Relaxed crystal structures

Rh2PdH5 (P3m1), relaxed in r2SCAN:
{"group": "P3m1", "cell": {"a": 3.025, "c": 7.504}, "sites": [["Pd", "1a", 0, 0, 0], ["Rh", "1c", "2/3", "1/3", 0.3301], ["Rh", "1b", "1/3", "2/3", 0.6693], ["H", "1a", 0, 0, 0.2565], ["H", "1a", 0, 0, 0.7602], ["H", "1c", "2/3", "1/3", 0.5968], ["H", "1c", "2/3", "1/3", 0.0892], ["H", "1b", "1/3", "2/3", 0.4285]]}

RhPd2H5 (P3m1), relaxed in r2SCAN:
{"group": "P3m1", "cell": {"a": 3.061, "c": 7.516}, "sites": [["Rh", "1a", 0, 0, 0], ["Pd", "1c", "2/3", "1/3", 0.3301], ["Pd", "1b", "1/3", "2/3", 0.6597], ["H", "1a", 0, 0, 0.2578], ["H", "1a", 0, 0, 0.7645], ["H", "1c", "2/3", "1/3", 0.5631], ["H", "1c", "2/3", "1/3", 0.0766], ["H", "1b", "1/3", "2/3", 0.936]]}

RhPd2H5 (I-4m2), relaxed in r2SCAN:
{"group": "I-4m2", "cell": {"a": 3.024, "c": 13.289}, "sites": [["Rh", "2a", 0, 0, 0], ["Pd", "4e", 0, 0, 0.332], ["H", "4f", 0, 0.5, 0.0795], ["H", "4f", 0, 0.5, 0.9203], ["H", "2c", 0, 0.5, 0.25]]}

Ni2PtH5 (I-4m2), relaxed in r2SCAN:
{"group": "I-4m2", "cell": {"a": 2.949, "c": 12.272}, "sites": [["Pt", "2a", 0, 0, 0], ["Ni", "4e", 0, 0, 0.3231], ["H", "4f", 0, 0.5, 0.0886], ["H", "4f", 0, 0.5, 0.8765], ["H", "2c", 0, 0.5, 0.25]]}

RhPd2H5 (I-4m2), relaxed in PBEsol:
{"group": "I-4m2", "cell": {"a": 3.006, "c": 13.184}, "sites": [["Rh", "2a", 0, 0, 0], ["Pd", "4e", 0, 0, 0.3315], ["H", "4f", 0, 0.5, 0.08], ["H", "4f", 0, 0.5, 0.9181], ["H", "2c", 0, 0.5, 0.25]]}
